Relaxed structures from a DFT study of CH3NC(CH3)NCH2 adsorbed on Al/Ni-terminated NiAl(110)

They can include metastable forms and reference structures, such as a clean host or a free molecule. Learned potentials proposed many of the starting structures, and made any amorphous part.

A slab (Al32C4H8N2Ni32), relaxed in rev-vdW-DF2 with the first 32 atoms held:
78
Lattice="9.9787 0 0 -3.3262 9.408 0 0 0 25" pbc="T T F"
Ni 0 0 6
Al 2.495 0 6
Ni 4.989 0 6
Al 7.484 0 6
Al -0.832 2.352 6
Ni 1.663 2.352 6
Al 4.158 2.352 6
Ni 6.652 2.352 6
Ni -1.663 4.704 6
Al 0.832 4.704 6
Ni 3.326 4.704 6
Al 5.821 4.704 6
Al -2.495 7.056 6
Ni 0 7.056 6
Al 2.495 7.056 6
Ni 4.989 7.056 6
Al 0.832 1.176 8.037
Ni 3.326 1.176 8.037
Al 5.821 1.176 8.037
Ni 8.316 1.176 8.037
Ni 0 3.528 8.037
Al 2.495 3.528 8.037
Ni 4.989 3.528 8.037
Al 7.484 3.528 8.037
Al -0.832 5.88 8.037
Ni 1.663 5.88 8.037
Al 4.158 5.88 8.037
Ni 6.653 5.88 8.037
Ni -1.663 8.232 8.037
Al 0.832 8.232 8.037
Ni 3.326 8.232 8.037
Al 5.821 8.232 8.037
Ni 9.964 0.017 10.035
Ni 1.669 2.368 10.021
Al 4.165 2.362 10.034
Ni -1.659 4.711 10.021
Al 0.832 4.705 10.033
Ni 3.335 4.696 10.028
Al 5.824 4.709 10.045
Al 7.47 7.044 10.033
Ni 4.96 7.065 10.05
Al -0.839 9.406 10.042
Al 7.48 0.011 10.076
Ni 6.67 2.337 10.072
Al -0.822 2.359 10.064
Ni -0.005 7.062 10.061
Al 2.482 7.052 10.075
Ni 1.65 9.391 10.108
Ni 3.312 1.198 11.92
Ni -1.684 8.207 11.943
Ni 5.011 3.541 11.975
Ni 0.041 3.562 11.973
Ni 1.633 5.827 11.967
Ni 6.652 5.866 11.985
Ni 3.354 8.178 12.002
Ni 8.418 1.149 12.066
Al 0.873 1.18 12.141
Al 5.772 1.213 12.133
Al 7.514 3.533 12.127
Al 5.866 8.201 12.094
Al 2.517 3.524 12.172
Al -0.846 5.864 12.159
Al 4.148 5.864 12.166
Al 0.78 8.199 12.293
N 6.407 0.058 13.616
C 7.732 0.657 13.906
N 1.1 8.493 14.23
H 5.047 9.342 14.443
H 7.643 1.557 14.54
C 2.225 9.053 14.609
H -0.847 7.872 14.65
C 0.067 8.139 15.202
H 0.368 7.267 15.805
H -0.177 8.98 15.869
C 2.6 9.298 16.035
H 3.643 8.995 16.204
H 5.871 0.97 16.252
H 1.95 8.764 16.733

A slab (Al32C4H8N2Ni32), relaxed in rev-vdW-DF2 with the first 32 atoms held:
78
Lattice="9.9787 0 0 -3.3262 9.408 0 0 0 25" pbc="T T F"
Ni 0 0 6
Al 2.495 0 6
Ni 4.989 0 6
Al 7.484 0 6
Al -0.832 2.352 6
Ni 1.663 2.352 6
Al 4.158 2.352 6
Ni 6.652 2.352 6
Ni -1.663 4.704 6
Al 0.832 4.704 6
Ni 3.326 4.704 6
Al 5.821 4.704 6
Al -2.495 7.056 6
Ni 0 7.056 6
Al 2.495 7.056 6
Ni 4.989 7.056 6
Al 0.832 1.176 8.037
Ni 3.326 1.176 8.037
Al 5.821 1.176 8.037
Ni 8.316 1.176 8.037
Ni 0 3.528 8.037
Al 2.495 3.528 8.037
Ni 4.989 3.528 8.037
Al 7.484 3.528 8.037
Al -0.832 5.88 8.037
Ni 1.663 5.88 8.037
Al 4.158 5.88 8.037
Ni 6.653 5.88 8.037
Ni -1.663 8.232 8.037
Al 0.832 8.232 8.037
Ni 3.326 8.232 8.037
Al 5.821 8.232 8.037
Ni 1.65 2.341 10.021
Al 4.157 2.36 10.043
Al 9.146 2.352 10.033
Ni 3.306 4.712 10.034
Al 5.827 4.721 10.033
Ni 8.31 4.698 10.021
Ni 4.971 7.081 10.05
Al 7.481 7.052 10.046
Ni -3.316 9.403 10.028
Al -0.838 9.398 10.034
Ni 5.001 0.018 10.108
Al 7.484 0.014 10.074
Ni 6.645 2.356 10.061
Al 0.828 4.692 10.064
Ni 0.021 7.044 10.072
Al 2.483 7.056 10.076
Ni 3.3 1.181 11.921
Ni 5.005 3.556 11.943
Ni 8.355 1.222 11.967
Ni -0.019 3.478 11.973
Ni 6.664 5.886 11.985
Ni -1.668 8.207 11.976
Ni 3.387 8.228 12.001
Al 2.504 3.487 12.14
Ni 1.722 5.791 12.066
Al 4.201 5.848 12.094
Al -0.827 5.85 12.127
Al 0.781 8.265 12.133
Al 0.843 1.157 12.173
Al 7.494 3.547 12.16
Al 5.833 8.247 12.166
Al 5.834 1.236 12.294
N 2.084 8.051 13.616
C 1.967 6.601 13.905
N 5.658 0.836 14.23
H 2.866 6.241 14.44
H 1.092 6.382 14.542
C 2.185 8.995 14.609
H 5.567 2.877 14.65
C 5.636 1.927 15.202
H 6.561 1.949 15.802
H 4.765 1.863 15.873
C 2.083 8.562 16.036
H 2.702 7.668 16.198
H 1.042 8.275 16.266
H 2.394 9.348 16.73

A slab (Al32C4H8N2Ni32), relaxed in rev-vdW-DF2 with the first 32 atoms held:
78
Lattice="9.9787 0 0 -3.3262 9.408 0 0 0 25" pbc="T T F"
Ni 0 0 6
Al 2.495 0 6
Ni 4.989 0 6
Al 7.484 0 6
Al -0.832 2.352 6
Ni 1.663 2.352 6
Al 4.158 2.352 6
Ni 6.652 2.352 6
Ni -1.663 4.704 6
Al 0.832 4.704 6
Ni 3.326 4.704 6
Al 5.821 4.704 6
Al -2.495 7.056 6
Ni 0 7.056 6
Al 2.495 7.056 6
Ni 4.989 7.056 6
Al 0.832 1.176 8.037
Ni 3.326 1.176 8.037
Al 5.821 1.176 8.037
Ni 8.316 1.176 8.037
Ni 0 3.528 8.037
Al 2.495 3.528 8.037
Ni 4.989 3.528 8.037
Al 7.484 3.528 8.037
Al -0.832 5.88 8.037
Ni 1.663 5.88 8.037
Al 4.158 5.88 8.037
Ni 6.653 5.88 8.037
Ni -1.663 8.232 8.037
Al 0.832 8.232 8.037
Ni 3.326 8.232 8.037
Al 5.821 8.232 8.037
Ni 4.991 0.024 10.001
Al 7.495 0.011 10.026
Ni 6.657 2.343 10.019
Al -0.832 2.358 10.042
Ni 1.664 2.358 10.015
Al 4.153 2.351 10.021
Al 0.814 4.691 10.029
Ni 8.284 4.717 10.047
Ni -0.026 7.066 10.048
Al 2.49 7.052 10.045
Ni 3.322 4.705 10.066
Al 5.808 4.711 10.096
Ni 4.982 7.045 10.118
Al -2.494 7.082 10.086
Ni -3.309 9.399 10.073
Al -0.833 9.405 10.079
Ni 1.61 5.847 11.942
Ni 3.327 8.286 11.907
Ni 3.367 1.213 11.965
Ni 8.337 1.179 11.972
Ni 4.946 3.44 11.95
Ni -0.005 3.51 11.979
Ni 6.772 5.84 12.012
Al 0.851 1.203 12.128
Al 7.475 3.497 12.149
Al -0.791 5.84 12.114
Al 0.903 8.241 12.082
Ni -1.556 8.263 12.123
Al 5.843 1.171 12.176
Al 2.468 3.511 12.172
Al 5.791 8.256 12.153
Al 4.047 5.843 12.254
N 6.138 6.97 13.62
C 4.901 6.28 14.057
N -1.851 8.034 14.091
H 2.982 0.002 14.528
C 7.099 7.36 14.539
H 5.135 5.347 14.596
H 4.274 6.926 14.699
C -0.873 8.586 15.027
H -0.121 7.828 15.311
H -1.343 8.988 15.938
H 6.658 5.925 16.05
C 6.881 7 15.976
H 6.003 7.531 16.377
H -2.229 7.221 16.601

A slab (Al32C4H8N2Ni32), relaxed in rev-vdW-DF2 with the first 32 atoms held:
78
Lattice="9.9787 0 0 -3.3262 9.408 0 0 0 25" pbc="T T F"
Ni 0 0 6
Al 2.495 0 6
Ni 4.989 0 6
Al 7.484 0 6
Al -0.832 2.352 6
Ni 1.663 2.352 6
Al 4.158 2.352 6
Ni 6.652 2.352 6
Ni -1.663 4.704 6
Al 0.832 4.704 6
Ni 3.326 4.704 6
Al 5.821 4.704 6
Al -2.495 7.056 6
Ni 0 7.056 6
Al 2.495 7.056 6
Ni 4.989 7.056 6
Al 0.832 1.176 8.037
Ni 3.326 1.176 8.037
Al 5.821 1.176 8.037
Ni 8.316 1.176 8.037
Ni 0 3.528 8.037
Al 2.495 3.528 8.037
Ni 4.989 3.528 8.037
Al 7.484 3.528 8.037
Al -0.832 5.88 8.037
Ni 1.663 5.88 8.037
Al 4.158 5.88 8.037
Ni 6.653 5.88 8.037
Ni -1.663 8.232 8.037
Al 0.832 8.232 8.037
Ni 3.326 8.232 8.037
Al 5.821 8.232 8.037
Al 2.503 0.008 10.047
Ni 1.678 2.386 9.988
Al 4.186 2.357 10.025
Al 0.818 4.702 10.027
Ni 3.326 4.684 10.004
Al 5.818 4.707 10.043
Ni 8.306 4.716 10.02
Al 2.47 7.034 10.048
Al 7.464 7.041 10.024
Al 7.477 0.01 10.114
Ni 6.686 2.347 10.072
Al -0.82 2.363 10.056
Ni -0.022 7.056 10.052
Ni 4.973 7.091 10.093
Ni 1.669 9.382 10.149
Ni 6.628 9.397 10.058
Ni 3.359 1.262 11.911
Ni -1.726 8.208 11.913
Al 0.915 1.221 12.04
Ni 8.38 1.287 12.042
Ni 4.998 3.533 11.977
Ni 0.036 3.564 11.977
Ni 1.604 5.811 11.952
Ni 6.634 5.874 11.973
Ni 3.25 8.102 12.005
Al 4.136 5.83 12.108
Al 5.856 1.237 12.197
Al 2.507 3.54 12.179
Al 7.503 3.563 12.171
Al -0.87 5.868 12.175
Al 5.862 8.224 12.21
Al 0.686 8.193 12.257
N 2.716 9.289 13.63
N 5.113 9.346 13.619
C 3.884 8.663 13.943
C 1.411 8.792 14.088
H 4.167 0.221 14.519
H 0.129 0.872 14.516
C 9.146 0.433 14.82
H 1.491 7.982 14.824
H 3.166 6.875 14.942
H 4.913 7.142 15.061
C 3.937 7.646 15.06
H 8.556 1.223 15.316
H 6.034 9.036 15.541
H 3.791 8.133 16.04

A slab (Al32C4H8N2Ni32), relaxed in rev-vdW-DF2 with the first 32 atoms held:
78
Lattice="9.9787 0 0 -3.3262 9.408 0 0 0 25" pbc="T T F"
Ni 0 0 6
Al 2.495 0 6
Ni 4.989 0 6
Al 7.484 0 6
Al -0.832 2.352 6
Ni 1.663 2.352 6
Al 4.158 2.352 6
Ni 6.652 2.352 6
Ni -1.663 4.704 6
Al 0.832 4.704 6
Ni 3.326 4.704 6
Al 5.821 4.704 6
Al -2.495 7.056 6
Ni 0 7.056 6
Al 2.495 7.056 6
Ni 4.989 7.056 6
Al 0.832 1.176 8.037
Ni 3.326 1.176 8.037
Al 5.821 1.176 8.037
Ni 8.316 1.176 8.037
Ni 0 3.528 8.037
Al 2.495 3.528 8.037
Ni 4.989 3.528 8.037
Al 7.484 3.528 8.037
Al -0.832 5.88 8.037
Ni 1.663 5.88 8.037
Al 4.158 5.88 8.037
Ni 6.653 5.88 8.037
Ni -1.663 8.232 8.037
Al 0.832 8.232 8.037
Ni 3.326 8.232 8.037
Al 5.821 8.232 8.037
Al 2.48 0.027 10.028
Ni 1.657 2.382 10.047
Al 0.853 4.749 9.999
Ni 3.34 4.7 10.031
Al 5.82 4.678 10.033
Al 2.488 7.045 10.029
Ni 0.004 7.084 10.009
Ni 1.633 9.4 10.012
Al 4.14 9.374 10.045
Al 4.158 2.35 10.061
Ni 6.674 2.341 10.078
Al -0.821 2.364 10.074
Ni 8.313 4.688 10.07
Ni 4.989 7.042 10.065
Al 7.479 7.056 10.071
Ni 6.632 9.395 10.124
Ni 8.207 1.174 11.914
Ni 0.1 3.718 11.897
Ni 3.259 8.159 11.943
Ni -1.63 8.31 11.934
Ni 3.285 1.182 11.99
Ni 5.013 3.523 11.988
Ni 6.64 5.772 11.955
Ni 1.666 5.905 11.976
Al 5.769 1.147 12.127
Al -0.846 5.967 12.107
Al 0.784 1.247 12.183
Al 2.519 3.544 12.177
Al 4.151 5.848 12.181
Al 0.818 8.244 12.178
Al 7.522 3.484 12.342
Al 5.825 8.105 12.276
N 9.237 1.099 13.605
C 5.919 9.091 14.079
N 8.351 3.191 14.158
C 9.007 2.101 14.522
H 7.565 5.056 14.692
H 6.826 8.838 14.656
H 5.024 8.894 14.694
C 8.203 4.276 15.134
H -0.805 4.733 15.39
C -0.424 1.958 15.91
H 0.207 1.068 15.993
H 7.72 3.917 16.056
H 0.173 2.847 16.167
H 8.746 1.884 16.655
